Relaxed crystal structures

YInS2 (P63/mmc), relaxed in r2SCAN+rVV10:
{"group": "P6_3/mmc", "cell": {"a": 3.947, "c": 14.962}, "sites": [["Y", "2a", 0, 0, 0], ["In", "2d", "1/3", "2/3", 0.75], ["S", "4f", "1/3", "2/3", 0.1016]]}

Ca3In2S4 (P-3m1), relaxed in r2SCAN+rVV10:
{"group": "P-3m1", "cell": {"a": 4.044, "c": 15.226}, "sites": [["Ca", "1a", 0, 0, 0], ["S", "2d", "1/3", "2/3", 0.107], ["Ca", "2d", "2/3", "1/3", 0.2139], ["S", "2c", 0, 0, 0.3206], ["In", "2d", "1/3", "2/3", 0.4278]]}

LaInS2 (P63/mmc), relaxed in r2SCAN+rVV10:
{"group": "P6_3/mmc", "cell": {"a": 4.215, "c": 14.838}, "sites": [["La", "2a", 0, 0, 0], ["In", "2d", "1/3", "2/3", 0.75], ["S", "4f", "1/3", "2/3", 0.1051]]}

Sr2In2S3 (I213), relaxed in r2SCAN+rVV10:
{"group": "I2_13", "cell": {"a": 9.079}, "sites": [["Sr", "8a", 0.036, 0.036, 0.036], ["In", "8a", 0.2967, 0.2967, 0.2967], ["S", "12b", 0.3068, 0, 0.25]]}

YInS2 (C2/m), relaxed in r2SCAN+rVV10:
{"group": "C2/m", "cell": {"a": 6.722, "b": 12.357, "c": 15.121, "beta": 90.14}, "sites": [["Y", "4g", 0, 0.1564, 0], ["Y", "8j", 0.1522, 0.3402, 0.208], ["In", "4i", 0.1558, 0, 0.5812], ["In", "8j", 0.1844, 0.3389, 0.5758], ["S", "4i", 0.1708, 0, 0.8948], ["S", "4i", 0.496, 0, 0.6859], ["S", "8j", 0.0241, 0.1916, 0.6832], ["S", "8j", 0.1725, 0.3107, 0.8962]]}

YInS2 (C2), relaxed in r2SCAN+rVV10:
{"group": "C2", "cell": {"a": 6.902, "b": 11.888, "c": 15.168, "beta": 90.26}, "sites": [["Y", "2a", 0, 0, 0], ["Y", "2a", 0, 0.3413, 0], ["Y", "4c", 0.1628, 0.5135, 0.7931], ["Y", "4c", 0.1749, 0.1743, 0.7928], ["In", "4c", 0.1558, 0.8453, 0.4221], ["In", "4c", 0.1669, 0.1836, 0.4231], ["In", "4c", 0.1698, 0.5056, 0.4227], ["S", "4c", 0.0122, 0.6622, 0.3153], ["S", "4c", 0.0158, 0.0287, 0.3156], ["S", "4c", 0.0269, 0.3435, 0.6853], ["S", "4c", 0.1422, 0.167, 0.1033], ["S", "4c", 0.1687, 0.5047, 0.1052], ["S", "4c", 0.1859, 0.8476, 0.1046]]}
